Relaxed structures from a DFT study of an interstitial N2 molecule in amorphous Ga2O3

They can include metastable forms and reference structures, such as a clean host or a free molecule. Learned potentials proposed many of the starting structures, and made any amorphous part.

A periodic cell (Ga72N2O108), relaxed in r2SCAN:
182
Lattice="12.8758 0 0 0 12.8758 0 0 0 12.8758" pbc="T T T"
O 12.721 6.203 0.033
O 1.679 0.817 0.106
O 0.032 3.151 0.074
O 2.967 3.481 0.157
Ga 1.031 7.681 0.203
O 2.529 8.887 0.229
Ga 11.087 9.499 0.207
O 1.22 11.098 0.32
O 7.872 6.206 0.364
Ga 11.311 2.232 0.728
Ga 3.827 7.802 0.837
Ga 1.518 2.47 0.873
O 2.504 6.507 0.949
O 12.011 0.48 1.028
Ga 4.717 3.118 0.951
O 12.675 8.877 1.028
O 8.275 12.044 0.974
O 4.606 1.231 1.163
O 10.709 4.344 1.183
Ga 6.692 7.384 1.232
Ga 6.918 10.765 1.152
O 6.316 4.073 1.317
O 7.554 9.026 1.396
O 9.496 2.05 1.45
Ga 12.174 5.402 1.537
O 10.372 9.378 1.931
Ga 1.203 10.425 2.045
Ga 8.819 0.485 2.155
Ga 2.603 5.19 2.237
O 4.788 8.599 2.202
O 5.535 11.424 2.162
O 3.819 3.764 2.539
O 0.769 4.825 2.523
Ga 5.464 0.359 2.581
O 11.699 2.366 2.648
O 11.375 6.711 2.593
O 1.54 2.32 2.737
Ga 11.896 8.468 2.725
O 2.736 11.079 2.709
O 7.142 1.127 2.785
O 6.269 6.445 2.798
Ga 8.813 9.222 2.847
Ga 11.963 0.207 2.874
Ga 6.973 4.727 2.879
Ga 9.964 3.205 3.013
O 8.793 4.724 3.087
O 0.931 8.799 3.129
Ga 4.258 10.295 3.131
O 12.798 11.365 3.141
O 10.153 12.761 3.305
O 3.34 6.313 3.532
Ga 0.083 3.348 3.571
O 7.988 10.654 3.575
Ga 10.068 5.992 3.727
O 8.84 7.52 3.652
Ga 3.15 2.454 3.78
Ga 4.906 7.377 3.795
O 4.394 1.001 3.947
O 11.148 4.383 4.102
O 6.399 3.632 4.278
O 9.204 2.134 4.422
O 11.359 9.14 4.423
Ga 7.359 1.988 4.508
O 3.751 8.836 4.507
O 12.236 0.882 4.638
Ga 1.969 8.432 4.569
O 6.202 8.384 4.744
Ga 12.6 10.473 4.792
O 4.671 11.207 4.831
Ga 10.343 0.679 5.083
O 2.237 1.373 5.145
Ga 7.689 7.406 5.128
O 6.893 0.28 5.245
O 3.09 3.81 5.237
Ga 7.769 11.434 5.183
O 0.381 3.811 5.345
Ga 3.162 5.641 5.306
Ga 3.602 12.759 5.335
O 10.742 6.471 5.447
O 1.735 6.874 5.503
O 5.006 6.075 5.582
O 1.089 9.569 5.744
Ga 10.538 8.256 5.831
Ga 5.188 9.666 5.764
Ga 11.813 4.925 5.913
O 7.768 5.652 5.862
Ga 0.567 0.197 5.951
Ga 6.228 4.498 5.979
O 9.316 12.098 5.952
O 12.053 11.666 6.075
O 2.098 11.951 6.094
Ga 1.691 2.815 6.203
O 8.738 8.528 6.163
O 6.803 10.466 6.478
O 6.853 2.67 6.582
Ga 6.274 0.815 6.884
O 10.361 1.373 6.884
O 4.51 0.412 7.032
O 0.517 1.57 7.183
O 4.546 8.659 7.191
O 11.267 9.134 7.25
O 12.815 5.923 7.316
Ga 1.367 7.051 7.336
Ga 1.89 10.388 7.252
O 10.982 4.192 7.471
O 3.036 6.101 7.507
Ga 5.047 6.865 7.521
Ga 9.317 0.019 7.642
Ga 7.532 9.144 7.617
O 5.287 4.852 7.746
Ga 8.294 6.016 7.688
O 6.924 7.329 7.697
Ga 11.656 10.896 7.794
O 2.373 3.155 7.885
O 7.649 0.629 8.084
Ga 11.021 2.489 8.177
O 3.479 10.766 8.243
O 0.552 11.3 8.178
Ga 7.812 2.619 8.332
Ga 3.449 4.513 8.31
O 9.889 6.643 8.261
O 1.448 8.625 8.29
O 7.755 4.507 8.561
Ga 3.88 12.545 8.637
Ga 11.522 5.646 8.664
O 10.49 12.036 8.718
Ga 10.515 8.457 8.846
Ga 1.246 2.006 8.926
O 8.883 9.254 8.876
Ga 4.559 9.308 9.017
O 6.4 9.868 9.146
O 2.26 0.403 9.229
O 9.412 2.315 9.241
O 12.32 2.307 9.433
O 6.249 2.557 9.399
O 4.826 7.412 9.445
Ga 6.018 4.397 9.496
O 11.875 7.403 9.498
O 11.624 9.986 9.658
Ga 0.385 9.012 9.846
Ga 1.029 12.015 9.781
O 5.259 12.573 9.878
O 4.101 4.257 9.977
N 2.056 6.176 10.206
O 12.201 5.016 10.32
Ga 7.818 9.72 10.354
O 1.568 2.989 10.535
O 1.547 10.418 10.505
Ga 10.799 11.652 10.644
O 4.209 9.69 10.831
O 12.596 12.689 10.821
Ga 5.776 1.534 10.876
O 6.465 5.487 10.911
Ga 12.615 3.333 11.023
N 2.767 6.476 10.98
Ga 5.835 7.224 10.958
O 9.031 10.857 11.029
Ga 9.154 1.944 11.079
Ga 5.173 11.225 11.139
O 3.932 1.414 11.236
Ga 3.274 3.164 11.218
O 7.509 8.081 11.159
Ga 11.82 6.723 11.305
O 7.425 0.948 11.422
O 10.022 5.861 11.395
O 0.432 8.025 11.374
O 9.892 0.305 11.49
O 10.801 2.813 11.772
O 8.373 3.531 11.91
O 5.499 3.167 12.045
Ga 8.891 7.176 12.022
O 10.414 8.207 12.001
Ga 2.571 10.342 12.013
Ga 8.299 12.271 11.979
O 6.687 10.951 12.126
Ga 6.873 4.436 12.437
Ga 9.918 4.366 12.396
O 11.395 11.093 12.373
O 3.857 11.648 12.406
Ga 12.871 12.333 12.644
Ga 3.428 0.478 12.774
O 5.328 7.319 12.774

A periodic cell (Ga72N2O108), relaxed in HSE06:
182
Lattice="12.8758 0 0 0 12.8758 0 0 0 12.8758" pbc="T T T"
O 12.726 6.204 0.031
O 1.687 0.81 0.125
O 0.035 3.133 0.064
O 2.969 3.466 0.146
Ga 1.03 7.683 0.194
O 2.53 8.878 0.202
Ga 11.088 9.485 0.214
O 1.201 11.088 0.33
O 7.873 6.217 0.357
Ga 11.32 2.235 0.738
Ga 3.829 7.811 0.828
Ga 1.52 2.465 0.871
Ga 4.715 3.118 0.944
O 12.01 0.478 1.037
O 2.51 6.518 0.958
O 12.672 8.86 1.029
O 8.268 12.057 0.972
O 4.609 1.234 1.167
O 10.726 4.342 1.177
Ga 6.699 7.389 1.222
Ga 6.917 10.776 1.156
O 6.305 4.09 1.314
O 7.544 9.036 1.408
O 9.508 2.059 1.462
Ga 12.175 5.413 1.536
O 10.374 9.37 1.936
Ga 8.816 0.496 2.148
Ga 1.203 10.445 2.063
Ga 2.605 5.199 2.242
O 4.774 8.609 2.198
O 5.543 11.432 2.179
O 3.808 3.764 2.525
O 0.771 4.835 2.517
Ga 5.463 0.367 2.586
O 11.38 6.713 2.598
O 1.543 2.34 2.734
O 11.706 2.369 2.656
Ga 11.9 8.468 2.727
O 2.744 11.086 2.698
O 7.143 1.131 2.788
O 6.273 6.454 2.787
Ga 8.812 9.22 2.847
Ga 11.95 0.2 2.88
Ga 6.977 4.735 2.873
Ga 9.972 3.209 3.018
O 8.797 4.728 3.078
O 0.93 8.817 3.136
Ga 4.259 10.305 3.137
O 12.794 11.367 3.154
O 10.141 12.777 3.304
O 3.358 6.31 3.535
Ga 0.089 3.362 3.561
O 8.001 10.648 3.587
Ga 10.069 5.993 3.723
O 8.841 7.522 3.657
Ga 3.148 2.459 3.777
Ga 4.906 7.392 3.773
O 4.388 1.003 3.946
O 11.147 4.389 4.098
O 6.418 3.643 4.28
O 9.204 2.144 4.426
O 11.369 9.132 4.427
Ga 7.362 1.995 4.502
O 3.754 8.841 4.498
O 12.221 0.859 4.644
Ga 1.974 8.44 4.571
O 6.196 8.369 4.749
Ga 12.6 10.467 4.8
O 4.658 11.204 4.841
Ga 10.335 0.691 5.085
O 2.243 1.381 5.14
Ga 7.688 7.402 5.129
O 6.896 0.291 5.245
O 3.074 3.82 5.224
Ga 7.773 11.442 5.182
O 0.371 3.805 5.338
Ga 3.177 5.646 5.306
Ga 3.597 12.767 5.34
O 10.745 6.468 5.44
O 1.761 6.885 5.508
O 5.01 6.061 5.601
O 1.103 9.58 5.74
Ga 10.537 8.249 5.826
Ga 5.192 9.662 5.762
Ga 11.812 4.925 5.91
O 7.766 5.655 5.868
O 9.312 12.118 5.948
Ga 0.555 0.192 5.956
Ga 6.233 4.503 5.984
O 12.062 11.651 6.087
O 2.089 11.962 6.094
Ga 1.687 2.817 6.194
O 8.741 8.515 6.162
O 6.814 10.455 6.463
O 6.841 2.679 6.586
Ga 6.272 0.829 6.878
O 10.366 1.373 6.894
O 4.514 0.409 7.035
O 0.528 1.569 7.174
O 4.56 8.661 7.193
O 11.26 9.13 7.244
O 12.814 5.932 7.307
Ga 1.374 7.049 7.336
Ga 1.885 10.398 7.254
O 10.998 4.191 7.471
O 3.034 6.101 7.523
Ga 5.05 6.865 7.528
Ga 9.32 0.024 7.641
Ga 7.535 9.137 7.609
Ga 8.292 6.016 7.69
O 6.927 7.327 7.692
O 5.282 4.855 7.76
Ga 11.655 10.886 7.8
O 2.365 3.163 7.875
O 7.653 0.643 8.067
Ga 11.01 2.496 8.185
O 3.477 10.765 8.234
O 0.548 11.296 8.187
Ga 7.804 2.624 8.335
Ga 3.448 4.51 8.31
O 9.891 6.63 8.257
O 1.43 8.624 8.284
O 7.744 4.51 8.559
Ga 3.876 12.541 8.636
Ga 11.53 5.645 8.658
O 10.474 12.014 8.714
Ga 10.52 8.444 8.833
Ga 1.246 2.004 8.912
O 8.888 9.232 8.867
Ga 4.575 9.315 9.014
O 6.414 9.867 9.134
O 2.253 0.397 9.228
O 9.403 2.324 9.244
O 12.319 2.298 9.425
O 6.249 2.56 9.404
O 4.845 7.422 9.449
Ga 6.009 4.394 9.499
O 11.866 7.391 9.501
O 11.623 9.975 9.652
Ga 0.386 9.011 9.845
Ga 1.023 12.013 9.785
O 5.244 12.571 9.882
O 4.093 4.234 9.975
N 2.075 6.178 10.237
O 12.196 5.005 10.315
Ga 7.828 9.704 10.334
O 1.561 2.976 10.524
O 1.539 10.42 10.512
Ga 10.784 11.644 10.643
O 4.21 9.709 10.814
O 12.587 12.667 10.83
Ga 5.778 1.541 10.88
O 6.45 5.476 10.921
Ga 12.612 3.321 11.015
N 2.797 6.458 10.999
Ga 5.846 7.218 10.961
O 9.01 10.86 11.018
Ga 9.154 1.939 11.079
Ga 5.165 11.234 11.148
O 3.939 1.412 11.248
Ga 3.258 3.147 11.21
O 7.518 8.074 11.152
Ga 11.825 6.711 11.302
O 7.425 0.95 11.415
O 10.032 5.855 11.409
O 0.433 8.012 11.363
O 9.878 0.295 11.478
O 10.803 2.801 11.777
O 8.383 3.527 11.921
Ga 8.899 7.17 12.018
O 10.414 8.199 12.01
Ga 2.56 10.35 12.017
Ga 8.286 12.27 11.975
O 5.514 3.155 12.052
O 6.673 10.974 12.143
Ga 6.878 4.424 12.437
Ga 9.929 4.355 12.397
O 11.375 11.08 12.374
O 3.842 11.65 12.406
Ga 12.844 12.314 12.651
Ga 3.43 0.48 12.784
O 5.335 7.341 12.772
